Relaxed structures from a DFT study of the reaction SiH3Cl(g) → SiH3* + Cl* (dissociative adsorption; SiH3 goes to the Ge atom and Cl to the Si atom) at neighbouring atoms of two dimers in one row (bare Si and bare Ge) on otherwise H-covered Si(001)-2×1

They can include metastable forms and reference structures, such as a clean host or a free molecule. Learned potentials proposed many of the starting structures, and made any amorphous part.

A slab (ClGeH49Si112), relaxed in r2SCAN+rVV10 with the first 64 atoms held:
163
Lattice="15.3748 0 0 0 15.3748 0 0 0 27.5" pbc="T T F"
H 1.922 0.789 6
H 5.766 0.789 6
H 9.609 0.789 6
H 13.453 0.789 6
H 1.922 3.055 6
H 5.766 3.055 6
H 9.609 3.055 6
H 13.453 3.055 6
H 1.922 4.633 6
H 5.766 4.633 6
H 9.609 4.633 6
H 13.453 4.633 6
H 1.922 6.899 6
H 5.766 6.899 6
H 9.609 6.899 6
H 13.453 6.899 6
H 1.922 8.476 6
H 5.766 8.476 6
H 9.609 8.476 6
H 13.453 8.476 6
H 1.922 10.742 6
H 5.766 10.742 6
H 9.609 10.742 6
H 13.453 10.742 6
H 1.922 12.32 6
H 5.766 12.32 6
H 9.609 12.32 6
H 13.453 12.32 6
H 1.922 14.586 6
H 5.766 14.586 6
H 9.609 14.586 6
H 13.453 14.586 6
Si 1.922 1.922 6.968
Si 5.766 1.922 6.968
Si 9.609 1.922 6.968
Si 13.453 1.922 6.968
Si 1.922 5.766 6.968
Si 5.766 5.766 6.968
Si 9.609 5.766 6.968
Si 13.453 5.766 6.968
Si 1.922 9.609 6.968
Si 5.766 9.609 6.968
Si 9.609 9.609 6.968
Si 13.453 9.609 6.968
Si 1.922 13.453 6.968
Si 5.766 13.453 6.968
Si 9.609 13.453 6.968
Si 13.453 13.453 6.968
Si 0 1.922 8.327
Si 3.844 1.922 8.327
Si 7.687 1.922 8.327
Si 11.531 1.922 8.327
Si 0 5.766 8.327
Si 3.844 5.766 8.327
Si 7.687 5.766 8.327
Si 11.531 5.766 8.327
Si 0 9.609 8.327
Si 3.844 9.609 8.327
Si 7.687 9.609 8.327
Si 11.531 9.609 8.327
Si 0 13.453 8.327
Si 3.844 13.453 8.327
Si 7.687 13.453 8.327
Si 11.531 13.453 8.327
Si 3.883 -0.002 9.689
Si 7.657 0 9.689
Si 11.559 -0.001 9.689
Si 15.341 0 9.686
Si 3.871 3.843 9.681
Si 7.649 3.845 9.683
Si 11.559 3.847 9.687
Si 15.341 3.843 9.682
Si 3.876 7.686 9.682
Si 7.658 7.687 9.683
Si 11.571 7.684 9.679
Si 15.345 7.687 9.682
Si 3.875 11.534 9.681
Si 7.652 11.531 9.685
Si 11.564 11.533 9.684
Si 15.342 11.533 9.683
Si 1.919 3.841 10.959
Si 9.599 3.838 10.963
Si 1.924 7.688 10.959
Si 9.618 7.696 10.951
Si 1.922 11.535 10.955
Si 9.609 11.549 10.956
Si 1.923 15.373 10.958
Si 9.607 15.359 10.971
Si 5.758 3.834 11.122
Si 13.452 3.836 11.122
Si 5.767 7.692 11.12
Si 13.457 7.691 11.122
Si 5.758 11.546 11.122
Si 13.455 11.54 11.122
Si 5.772 15.362 11.138
Si 13.451 15.369 11.127
Si 1.922 1.919 12.275
Si 9.607 1.915 12.277
Si 1.92 5.765 12.273
Si 9.615 5.778 12.276
Si 1.925 9.613 12.271
Si 9.635 9.618 12.263
Si 9.586 13.444 12.308
Si 1.924 13.453 12.277
Si 5.766 1.918 12.531
Si 13.451 1.917 12.527
Si 5.738 5.763 12.512
Si 13.463 5.762 12.513
Si 5.762 9.617 12.507
Si 13.46 9.618 12.516
Si 13.438 13.452 12.537
Si 5.798 13.447 12.557
Si 7.793 9.771 13.722
Si 0.108 1.918 13.767
Si 3.734 1.919 13.77
Si 7.797 1.902 13.772
Si 11.421 1.907 13.769
Si 7.755 5.712 13.766
Si 0.108 5.762 13.765
Si 3.725 5.764 13.778
Si 11.439 5.752 13.76
Si 0.11 9.618 13.759
Si 3.738 9.616 13.765
Si 11.443 9.669 13.764
Si 7.811 13.359 13.84
Si 11.408 13.428 13.784
Si 0.105 13.452 13.764
Si 3.744 13.452 13.763
Si 8.501 7.755 14.597
Si 10.872 7.712 14.931
Si 0.714 3.84 14.988
Si 3.123 3.838 14.993
Si 8.423 3.818 15.001
Si 10.828 3.836 14.987
Si 0.703 7.692 14.973
Si 3.107 7.696 14.978
Si 0.718 11.534 14.987
Si 3.128 11.536 14.987
Si 10.76 11.533 15.029
Si 8.39 15.342 14.985
Si 0.718 15.371 14.987
Si 3.126 15.369 14.987
Si 10.801 15.361 14.989
Ge 8.274 11.491 15.387
H 5.883 9.063 16.305
H 0.182 -0.001 16.381
H 3.66 0 16.381
H 7.876 0.018 16.388
H 11.34 0.007 16.381
H 0.176 3.845 16.381
H 3.657 3.843 16.387
H 7.883 3.843 16.392
H 11.359 3.852 16.382
H 0.176 7.692 16.371
H 3.606 7.699 16.384
H 11.196 7.698 16.388
H 8.137 8.104 16.398
H 0.182 11.525 16.38
H 3.664 11.526 16.381
H 11.462 11.514 16.35
Si 6.832 8.357 17.181
Cl 6.159 6.472 17.59
H 7.174 9.05 18.436

A slab (ClGeH49Si112), relaxed in r2SCAN+rVV10 with the first 64 atoms held:
163
Lattice="15.3748 0 0 0 15.3748 0 0 0 27.5" pbc="T T F"
H 1.922 0.789 6
H 5.766 0.789 6
H 9.609 0.789 6
H 13.453 0.789 6
H 1.922 3.055 6
H 5.766 3.055 6
H 9.609 3.055 6
H 13.453 3.055 6
H 1.922 4.633 6
H 5.766 4.633 6
H 9.609 4.633 6
H 13.453 4.633 6
H 1.922 6.899 6
H 5.766 6.899 6
H 9.609 6.899 6
H 13.453 6.899 6
H 1.922 8.476 6
H 5.766 8.476 6
H 9.609 8.476 6
H 13.453 8.476 6
H 1.922 10.742 6
H 5.766 10.742 6
H 9.609 10.742 6
H 13.453 10.742 6
H 1.922 12.32 6
H 5.766 12.32 6
H 9.609 12.32 6
H 13.453 12.32 6
H 1.922 14.586 6
H 5.766 14.586 6
H 9.609 14.586 6
H 13.453 14.586 6
Si 1.922 1.922 6.968
Si 5.766 1.922 6.968
Si 9.609 1.922 6.968
Si 13.453 1.922 6.968
Si 1.922 5.766 6.968
Si 5.766 5.766 6.968
Si 9.609 5.766 6.968
Si 13.453 5.766 6.968
Si 1.922 9.609 6.968
Si 5.766 9.609 6.968
Si 9.609 9.609 6.968
Si 13.453 9.609 6.968
Si 1.922 13.453 6.968
Si 5.766 13.453 6.968
Si 9.609 13.453 6.968
Si 13.453 13.453 6.968
Si 0 1.922 8.327
Si 3.844 1.922 8.327
Si 7.687 1.922 8.327
Si 11.531 1.922 8.327
Si 0 5.766 8.327
Si 3.844 5.766 8.327
Si 7.687 5.766 8.327
Si 11.531 5.766 8.327
Si 0 9.609 8.327
Si 3.844 9.609 8.327
Si 7.687 9.609 8.327
Si 11.531 9.609 8.327
Si 0 13.453 8.327
Si 3.844 13.453 8.327
Si 7.687 13.453 8.327
Si 11.531 13.453 8.327
Si 3.883 -0.001 9.689
Si 7.658 0 9.688
Si 11.56 0 9.687
Si 15.34 0 9.686
Si 3.875 3.843 9.681
Si 7.653 3.844 9.681
Si 11.563 3.844 9.681
Si 15.341 3.842 9.679
Si 3.879 7.688 9.683
Si 7.66 7.688 9.684
Si 11.565 7.687 9.681
Si 15.34 7.688 9.68
Si 3.881 11.532 9.685
Si 7.654 11.53 9.688
Si 11.555 11.53 9.688
Si 15.339 11.533 9.682
Si 1.92 3.837 10.954
Si 9.607 3.833 10.955
Si 1.921 7.691 10.951
Si 9.614 7.702 10.961
Si 1.921 11.539 10.951
Si 9.603 11.535 10.972
Si 1.924 15.372 10.957
Si 9.609 15.358 10.969
Si 5.763 3.835 11.12
Si 13.454 3.833 11.118
Si 5.771 7.7 11.123
Si 13.453 7.694 11.121
Si 5.765 11.541 11.132
Si 13.45 11.542 11.12
Si 5.772 15.363 11.136
Si 13.45 15.369 11.127
Si 1.922 1.919 12.275
Si 9.607 1.915 12.275
Si 1.911 5.765 12.26
Si 9.624 5.768 12.258
Si 1.913 9.615 12.262
Si 9.607 9.61 12.3
Si 9.587 13.446 12.303
Si 1.924 13.453 12.279
Si 5.77 1.92 12.529
Si 13.448 1.917 12.527
Si 5.755 5.768 12.505
Si 13.459 5.759 12.504
Si 5.789 9.615 12.532
Si 13.445 9.622 12.514
Si 13.432 13.454 12.537
Si 5.803 13.45 12.555
Si 7.785 5.73 13.745
Si 3.736 9.63 13.743
Si 0.106 1.917 13.765
Si 3.737 1.918 13.767
Si 7.798 1.908 13.773
Si 11.418 1.907 13.77
Si 11.442 5.748 13.75
Si 0.101 5.757 13.758
Si 3.726 5.755 13.751
Si 0.097 9.625 13.753
Si 11.435 9.674 13.773
Si 7.796 9.77 13.812
Si 7.815 13.362 13.83
Si 11.404 13.426 13.785
Si 0.101 13.455 13.762
Si 3.748 13.452 13.762
Si 8.516 7.736 14.708
Si 3.073 7.697 14.911
Si 10.894 7.705 14.928
Si 0.712 3.841 14.984
Si 3.12 3.841 14.984
Si 8.419 3.833 14.989
Si 10.826 3.838 14.984
Si 0.674 7.694 14.969
Si 0.713 11.536 14.985
Si 3.121 11.536 14.986
Si 10.744 11.54 15.04
Si 8.388 15.345 14.978
Si 0.718 15.371 14.986
Si 3.126 15.369 14.987
Si 10.799 15.361 14.987
Ge 8.255 11.547 15.44
H 5.653 6.447 15.996
H 5.67 8.966 16.02
H 3.617 7.695 16.337
H 11.47 11.527 16.35
H 0.183 0 16.381
H 3.659 0.001 16.382
H 7.872 0.017 16.381
H 11.337 0.009 16.38
H 0.18 3.851 16.38
H 3.661 3.864 16.378
H 7.872 3.873 16.38
H 11.356 3.857 16.38
H 0.182 7.689 16.379
H 11.253 7.674 16.378
H 0.178 11.524 16.379
H 3.661 11.512 16.379
Si 5.804 7.699 16.754
Cl 7.958 7.666 17.051
H 5.296 7.682 18.135

A slab (ClGeH49Si112), relaxed in r2SCAN+rVV10 with the first 64 atoms held:
163
Lattice="15.3748 0 0 0 15.3748 0 0 0 27.5" pbc="T T F"
H 1.922 0.789 6
H 5.766 0.789 6
H 9.609 0.789 6
H 13.453 0.789 6
H 1.922 3.055 6
H 5.766 3.055 6
H 9.609 3.055 6
H 13.453 3.055 6
H 1.922 4.633 6
H 5.766 4.633 6
H 9.609 4.633 6
H 13.453 4.633 6
H 1.922 6.899 6
H 5.766 6.899 6
H 9.609 6.899 6
H 13.453 6.899 6
H 1.922 8.476 6
H 5.766 8.476 6
H 9.609 8.476 6
H 13.453 8.476 6
H 1.922 10.742 6
H 5.766 10.742 6
H 9.609 10.742 6
H 13.453 10.742 6
H 1.922 12.32 6
H 5.766 12.32 6
H 9.609 12.32 6
H 13.453 12.32 6
H 1.922 14.586 6
H 5.766 14.586 6
H 9.609 14.586 6
H 13.453 14.586 6
Si 1.922 1.922 6.968
Si 5.766 1.922 6.968
Si 9.609 1.922 6.968
Si 13.453 1.922 6.968
Si 1.922 5.766 6.968
Si 5.766 5.766 6.968
Si 9.609 5.766 6.968
Si 13.453 5.766 6.968
Si 1.922 9.609 6.968
Si 5.766 9.609 6.968
Si 9.609 9.609 6.968
Si 13.453 9.609 6.968
Si 1.922 13.453 6.968
Si 5.766 13.453 6.968
Si 9.609 13.453 6.968
Si 13.453 13.453 6.968
Si 0 1.922 8.327
Si 3.844 1.922 8.327
Si 7.687 1.922 8.327
Si 11.531 1.922 8.327
Si 0 5.766 8.327
Si 3.844 5.766 8.327
Si 7.687 5.766 8.327
Si 11.531 5.766 8.327
Si 0 9.609 8.327
Si 3.844 9.609 8.327
Si 7.687 9.609 8.327
Si 11.531 9.609 8.327
Si 0 13.453 8.327
Si 3.844 13.453 8.327
Si 7.687 13.453 8.327
Si 11.531 13.453 8.327
Si 3.881 0 9.687
Si 7.657 0 9.687
Si 11.562 0 9.686
Si 15.341 0 9.685
Si 3.87 3.842 9.679
Si 7.651 3.844 9.68
Si 11.566 3.845 9.682
Si 15.342 3.843 9.681
Si 3.877 7.688 9.682
Si 7.658 7.688 9.684
Si 11.57 7.687 9.681
Si 15.344 7.688 9.683
Si 3.875 11.533 9.683
Si 7.653 11.53 9.688
Si 11.557 11.528 9.691
Si 15.339 11.532 9.685
Si 1.92 3.842 10.958
Si 9.606 3.831 10.951
Si 1.924 7.69 10.958
Si 9.617 7.7 10.955
Si 1.921 11.534 10.956
Si 9.602 11.533 10.973
Si 1.923 15.373 10.956
Si 9.609 15.36 10.964
Si 5.758 3.834 11.115
Si 13.455 3.838 11.123
Si 5.768 7.699 11.122
Si 13.456 7.694 11.124
Si 5.759 11.544 11.125
Si 13.452 11.537 11.127
Si 5.77 15.366 11.132
Si 13.451 15.369 11.126
Si 1.921 1.92 12.273
Si 9.608 1.914 12.273
Si 1.922 5.766 12.271
Si 9.626 5.767 12.252
Si 1.924 9.613 12.273
Si 9.615 9.604 12.302
Si 9.59 13.448 12.297
Si 1.923 13.453 12.277
Si 5.766 1.921 12.526
Si 13.452 1.918 12.526
Si 5.74 5.763 12.498
Si 13.468 5.764 12.514
Si 5.767 9.621 12.521
Si 13.456 9.615 12.528
Si 5.793 13.453 12.548
Si 13.438 13.453 12.537
Si 7.77 5.721 13.724
Si 11.439 5.751 13.749
Si 0.109 1.919 13.767
Si 3.735 1.919 13.766
Si 7.795 1.914 13.768
Si 11.42 1.909 13.767
Si 0.114 5.766 13.769
Si 3.73 5.765 13.769
Si 0.112 9.614 13.766
Si 3.739 9.618 13.764
Si 11.438 9.664 13.786
Si 7.775 9.779 13.787
Si 7.81 13.382 13.814
Si 11.407 13.432 13.781
Si 0.104 13.453 13.764
Si 3.744 13.453 13.761
Si 8.48 7.745 14.636
Si 10.859 7.696 14.935
Si 0.718 3.841 14.985
Si 3.126 3.84 14.985
Si 8.42 3.838 14.984
Si 10.826 3.84 14.98
Si 0.722 7.692 14.983
Si 3.131 7.694 14.981
Si 0.72 11.535 14.987
Si 3.128 11.538 14.987
Si 10.747 11.544 15.03
Si 0.719 15.372 14.985
Si 3.127 15.37 14.984
Si 8.387 15.354 14.976
Si 10.798 15.364 14.985
Ge 8.256 11.559 15.398
H 0.185 0.001 16.38
H 3.661 0.001 16.379
H 7.869 0.016 16.378
H 11.334 0.009 16.38
H 0.184 3.845 16.38
H 3.662 3.846 16.38
H 7.873 3.881 16.374
H 11.355 3.858 16.376
H 11.207 7.645 16.388
H 0.192 7.688 16.38
H 3.666 7.689 16.377
H 0.184 11.53 16.381
H 3.663 11.532 16.381
H 11.447 11.533 16.356
Cl 7.556 7.616 16.998
H 9.675 9.562 17.38
Si 8.553 9.063 18.189
H 7.541 10.071 18.538
H 9.011 8.293 19.365

A slab (ClGeH49Si112), relaxed in r2SCAN+rVV10 with the first 64 atoms held:
163
Lattice="15.3748 0 0 0 15.3748 0 0 0 27.5" pbc="T T F"
H 1.922 0.789 6
H 5.766 0.789 6
H 9.609 0.789 6
H 13.453 0.789 6
H 1.922 3.055 6
H 5.766 3.055 6
H 9.609 3.055 6
H 13.453 3.055 6
H 1.922 4.633 6
H 5.766 4.633 6
H 9.609 4.633 6
H 13.453 4.633 6
H 1.922 6.899 6
H 5.766 6.899 6
H 9.609 6.899 6
H 13.453 6.899 6
H 1.922 8.476 6
H 5.766 8.476 6
H 9.609 8.476 6
H 13.453 8.476 6
H 1.922 10.742 6
H 5.766 10.742 6
H 9.609 10.742 6
H 13.453 10.742 6
H 1.922 12.32 6
H 5.766 12.32 6
H 9.609 12.32 6
H 13.453 12.32 6
H 1.922 14.586 6
H 5.766 14.586 6
H 9.609 14.586 6
H 13.453 14.586 6
Si 1.922 1.922 6.968
Si 5.766 1.922 6.968
Si 9.609 1.922 6.968
Si 13.453 1.922 6.968
Si 1.922 5.766 6.968
Si 5.766 5.766 6.968
Si 9.609 5.766 6.968
Si 13.453 5.766 6.968
Si 1.922 9.609 6.968
Si 5.766 9.609 6.968
Si 9.609 9.609 6.968
Si 13.453 9.609 6.968
Si 1.922 13.453 6.968
Si 5.766 13.453 6.968
Si 9.609 13.453 6.968
Si 13.453 13.453 6.968
Si 0 1.922 8.327
Si 3.844 1.922 8.327
Si 7.687 1.922 8.327
Si 11.531 1.922 8.327
Si 0 5.766 8.327
Si 3.844 5.766 8.327
Si 7.687 5.766 8.327
Si 11.531 5.766 8.327
Si 0 9.609 8.327
Si 3.844 9.609 8.327
Si 7.687 9.609 8.327
Si 11.531 9.609 8.327
Si 0 13.453 8.327
Si 3.844 13.453 8.327
Si 7.687 13.453 8.327
Si 11.531 13.453 8.327
Si 3.876 0.001 9.682
Si 7.656 -0.001 9.685
Si 11.567 0.001 9.681
Si 15.344 0.001 9.682
Si 3.875 3.843 9.682
Si 7.655 3.844 9.683
Si 11.567 3.843 9.681
Si 15.343 3.843 9.683
Si 3.875 7.687 9.682
Si 7.657 7.689 9.687
Si 11.559 7.688 9.687
Si 15.341 7.687 9.683
Si 3.876 11.531 9.684
Si 7.656 11.53 9.687
Si 11.56 11.53 9.688
Si 15.341 11.531 9.684
Si 1.923 0 10.958
Si 9.614 0.001 10.955
Si 1.922 3.843 10.958
Si 9.612 3.843 10.952
Si 1.921 7.686 10.957
Si 9.607 7.694 10.972
Si 1.921 11.531 10.958
Si 9.607 11.529 10.97
Si 5.764 0.002 11.122
Si 13.456 0.003 11.121
Si 5.763 3.841 11.122
Si 13.454 3.843 11.123
Si 5.762 7.686 11.123
Si 13.453 7.685 11.123
Si 5.765 11.531 11.127
Si 13.452 11.531 11.126
Si 1.922 1.922 12.274
Si 9.611 1.923 12.269
Si 1.921 5.765 12.274
Si 9.612 5.764 12.272
Si 1.919 9.608 12.272
Si 9.616 9.614 12.306
Si 1.922 13.452 12.275
Si 9.616 13.454 12.276
Si 5.765 1.922 12.526
Si 13.453 1.922 12.526
Si 5.758 5.763 12.521
Si 13.453 5.763 12.524
Si 5.752 9.606 12.525
Si 13.456 9.606 12.523
Si 5.761 13.456 12.523
Si 13.454 13.459 12.521
Si 0.108 1.922 13.767
Si 3.735 1.922 13.768
Si 7.798 1.926 13.762
Si 11.422 1.923 13.765
Si 7.786 5.746 13.755
Si 0.107 5.764 13.766
Si 3.732 5.765 13.769
Si 11.425 5.763 13.766
Si 0.107 9.606 13.764
Si 3.727 9.606 13.771
Si 7.767 9.588 13.778
Si 11.443 9.609 13.784
Si 0.107 13.456 13.764
Si 3.734 13.455 13.77
Si 7.789 13.48 13.752
Si 11.431 13.458 13.767
Si 8.422 7.668 14.916
Si 0.716 0 14.987
Si 3.124 0.002 14.989
Si 8.404 0.011 14.983
Si 10.812 0.003 14.987
Si 0.716 3.843 14.987
Si 3.124 3.843 14.988
Si 8.405 3.84 14.986
Si 10.813 3.843 14.986
Si 0.712 7.685 14.986
Si 3.119 7.685 14.991
Si 10.818 7.683 14.986
Si 0.705 11.532 14.982
Si 3.112 11.531 14.981
Ge 8.413 11.537 15.003
Si 10.865 11.536 14.995
H 5.774 9.68 16.174
H 3.66 0 16.383
H 7.864 0.007 16.375
H 11.347 0.006 16.381
H 0.18 3.843 16.38
H 3.659 3.844 16.382
H 7.866 3.841 16.378
H 11.348 3.842 16.38
H 0.172 7.685 16.378
H 3.652 7.686 16.385
H 11.332 7.67 16.387
H 0.172 11.532 16.377
H 3.632 11.529 16.385
H 11.399 11.547 16.388
H 0.18 15.373 16.381
Si 6.058 10.256 17.509
H 6.131 11.73 17.45
Cl 7.88 9.532 18.142
H 5.033 9.819 18.48
